Relaxed surfaces of Pb2Sc14N10S3 (P-6m2)

Miller indices refer to the conventional cell with roughly a = 3.3 Å, c = 43.9 Å. A slab's termination, or an adsorbate's site, needn't be the most stable one. Unless it was free, the lattice is the bulk crystal's, which may come from another functional.

A (0001) slab (10 N, 2 Pb, 3 S and 14 Sc atoms), relaxed in r2SCAN:
29
Lattice="3.2815 0 0 -1.6407 2.8418 0 0 0 55.4842" pbc="T T F"
Pb 0 0 7.291
Sc 0 1.895 10.001
N 1.641 0.947 11.138
Sc 0 0 12.46
N 0 1.895 13.792
Sc 1.641 0.947 14.92
S 0 0 16.707
Sc 1.641 0.947 18.497
N 0 1.895 19.596
Sc 0 0 20.988
N 1.641 0.947 22.222
Sc 0 1.895 23.46
N 0 0 24.85
Sc 1.641 0.947 25.948
S 0 1.895 27.742
Sc 1.641 0.947 29.536
N 0 0 30.635
Sc 0 1.895 32.024
N 1.641 0.947 33.262
Sc 0 0 34.496
N 0 1.895 35.888
Sc 1.641 0.947 36.987
S 0 0 38.777
Sc 1.641 0.947 40.565
N 0 1.895 41.692
Sc 0 0 43.024
N 1.641 0.947 44.346
Sc 0 1.895 45.484
Pb 0 0 48.193

A (10-10) slab (40 N, 8 Pb, 12 S and 56 Sc atoms), relaxed in r2SCAN with the first 74 atoms held:
116
Lattice="3.2815 0 0 0 43.7803 0 0 0 31.0037" pbc="T T F"
Pb 0 1.598 12.186
Sc 0 6.613 12.186
Sc 0 15.138 12.186
N 0 18.999 12.186
N 0 24.781 12.186
Sc 0 28.642 12.186
Sc 0 37.167 12.186
Pb 0 42.182 12.186
Sc 1.641 4.167 13.134
N 1.641 7.948 13.134
N 1.641 13.746 13.134
Sc 1.641 17.609 13.134
S 1.641 21.89 13.134
Sc 1.641 26.171 13.134
N 1.641 30.034 13.134
N 1.641 35.832 13.134
Sc 1.641 39.613 13.134
N 0 5.29 14.081
Sc 0 9.067 14.081
Sc 0 12.647 14.081
N 0 16.372 14.081
Sc 0 20.096 14.081
Sc 0 23.684 14.081
N 0 27.409 14.081
Sc 0 31.133 14.081
Sc 0 34.713 14.081
N 0 38.49 14.081
Pb 1.641 1.598 15.028
Sc 1.641 6.613 15.028
S 1.641 10.859 15.028
Sc 1.641 15.138 15.028
N 1.641 18.999 15.028
N 1.641 24.781 15.028
Sc 1.641 28.642 15.028
S 1.641 32.922 15.028
Sc 1.641 37.167 15.028
Pb 1.641 42.182 15.028
Sc 0 4.167 15.976
N 0 7.948 15.976
N 0 13.746 15.976
Sc 0 17.609 15.976
S 0 21.89 15.976
Sc 0 26.171 15.976
N 0 30.034 15.976
N 0 35.832 15.976
Sc 0 39.613 15.976
N 1.641 5.29 16.923
Sc 1.641 9.067 16.923
Sc 1.641 12.647 16.923
N 1.641 16.372 16.923
Sc 1.641 20.096 16.923
Sc 1.641 23.684 16.923
N 1.641 27.409 16.923
Sc 1.641 31.133 16.923
Sc 1.641 34.713 16.923
N 1.641 38.49 16.923
Pb 0 1.598 17.87
Sc 0 6.613 17.87
S 0 10.859 17.87
Sc 0 15.138 17.87
N 0 18.999 17.87
N 0 24.781 17.87
Sc 0 28.642 17.87
S 0 32.922 17.87
Sc 0 37.167 17.87
Pb 0 42.182 17.87
Sc 1.641 4.167 18.817
N 1.641 7.948 18.817
N 1.641 13.746 18.817
Sc 1.641 17.609 18.817
Sc 1.641 26.171 18.817
N 1.641 30.034 18.817
N 1.641 35.832 18.817
Sc 1.641 39.613 18.817
S 1.641 21.89 7.265
Sc 0 20.188 8.461
Sc 0 23.593 8.461
Pb 1.641 1.644 9.267
Pb 1.641 42.137 9.267
N 1.641 19.074 9.369
N 1.641 24.707 9.369
S 0 21.89 10.283
Sc 0 4.185 10.412
Sc 0 17.686 10.444
Sc 0 26.094 10.444
Sc 0 39.595 10.412
N 1.641 5.316 11.234
N 1.641 38.465 11.234
N 1.641 16.396 11.274
Sc 1.641 20.137 11.273
Sc 1.641 23.643 11.273
N 1.641 27.384 11.274
N 0 5.332 19.698
Sc 0 9.096 19.725
Sc 0 12.608 19.732
N 0 16.35 19.731
N 0 27.431 19.731
Sc 0 31.173 19.732
Sc 0 34.684 19.725
N 0 38.448 19.698
Sc 1.641 6.661 20.557
Sc 1.641 15.059 20.56
Sc 1.641 28.721 20.56
Sc 1.641 37.12 20.557
S 1.641 10.854 20.719
S 1.641 32.926 20.719
N 0 8.03 21.626
N 0 13.671 21.636
N 0 30.109 21.636
N 0 35.751 21.626
Sc 1.641 9.147 22.538
Sc 1.641 12.556 22.543
Sc 1.641 31.224 22.543
Sc 1.641 34.633 22.538
S 0 10.847 23.733
S 0 32.933 23.733

A (10-13) slab (40 N, 8 Pb, 12 S and 56 Sc atoms), relaxed in r2SCAN with the first 70 atoms held:
116
Lattice="3.2815 0 0 1.6407 44.6027 0 0 0 30.6241" pbc="T T F"
Sc 1.641 7.995 12.106
N 3.281 12.768 12.07
N 1.641 18.105 12.145
Sc 3.281 22.885 12.11
N 1.641 37.962 12.151
N 1.641 29.3 12.394
Sc 3.281 5.405 12.567
Sc 1.641 11.508 12.79
Sc 3.281 16.56 12.809
N 3.281 26.541 12.822
Sc 3.281 36.482 12.828
Sc 1.641 2.823 13.029
N 1.641 23.781 13.25
S 3.281 9.572 13.378
N 1.641 15.164 13.502
Sc 3.281 30.197 13.534
N 1.641 34.991 13.503
S 3.281 20.762 13.627
N 1.641 6.534 13.751
Pb 3.281 41.404 13.786
Sc 1.641 27.571 13.988
N 3.281 3.744 14.173
Sc 3.281 13.772 14.196
Sc 1.641 18.82 14.214
Sc 3.281 33.711 14.218
Sc 1.641 38.701 14.225
Sc 3.281 24.965 14.445
Pb 3.281 44.542 14.397
S 1.641 31.771 14.806
Sc 3.281 7.452 14.895
N 1.641 12.225 14.86
N 3.281 17.562 14.934
Sc 1.641 22.342 14.9
N 3.281 37.418 14.94
N 3.281 28.756 15.184
Sc 1.641 4.862 15.356
Sc 3.281 10.965 15.579
Sc 1.641 16.017 15.598
N 1.641 25.998 15.612
Sc 1.641 35.939 15.617
Sc 3.281 2.28 15.818
N 3.281 23.238 16.039
S 1.641 9.029 16.167
N 3.281 14.621 16.291
Sc 1.641 29.654 16.324
N 3.281 34.447 16.292
S 1.641 20.219 16.416
N 3.281 5.991 16.541
Pb 1.641 40.861 16.576
Sc 3.281 27.028 16.777
N 1.641 3.201 16.963
Sc 1.641 13.229 16.985
Sc 3.281 18.277 17.003
Sc 1.641 33.168 17.008
Sc 3.281 38.158 17.015
Sc 1.641 24.421 17.235
Pb 1.641 43.998 17.187
N 3.281 11.682 17.649
S 3.281 31.228 17.595
Sc 1.641 6.908 17.685
N 1.641 17.019 17.723
Sc 3.281 21.799 17.689
N 1.641 36.875 17.73
N 1.641 28.213 17.973
Sc 3.281 4.318 18.145
Sc 1.641 10.422 18.369
Sc 3.281 15.474 18.388
N 3.281 25.455 18.401
Sc 3.281 35.395 18.407
N 1.641 22.695 18.829
Sc 1.641 4.163 7.649
S 3.281 21.732 7.799
Pb 1.641 1.186 8.33
N 3.281 4.963 8.678
Sc 1.641 19.923 8.709
Sc 1.641 23.277 9.148
Sc 3.281 26.071 9.166
N 3.281 18.669 9.42
Sc 1.641 5.961 9.991
Sc 3.281 3.355 10.215
Sc 1.641 17.104 10.203
N 1.641 27.04 10.154
N 3.281 24.312 10.415
N 3.281 15.72 10.796
S 1.641 21.322 10.805
Pb 1.641 41.854 10.873
N 3.281 7.065 11.052
Pb 3.281 0.425 11.209
N 1.641 4.299 11.396
Sc 3.281 28.119 11.367
Sc 1.641 14.286 11.512
Sc 3.281 19.401 11.455
Sc 3.281 39.203 11.534
Sc 1.641 25.441 11.688
S 3.281 8.48 18.978
N 1.641 14.062 19.045
Sc 3.281 29.092 19.102
N 1.641 33.896 19.091
N 1.641 5.503 19.363
Sc 1.641 26.431 19.442
Pb 3.281 40.356 19.487
Sc 3.281 12.658 19.621
Sc 3.281 32.573 19.752
Sc 1.641 37.541 19.823
N 1.641 11.082 20.42
S 1.641 30.652 20.393
Sc 3.281 6.473 20.465
N 3.281 36.236 20.46
N 3.281 27.739 20.768
Sc 3.281 9.812 21.098
Sc 1.641 34.782 21.051
N 3.281 33.245 21.827
S 1.641 7.914 21.947
Sc 1.641 28.623 21.871
Sc 1.641 31.97 22.506
S 3.281 30.077 23.357
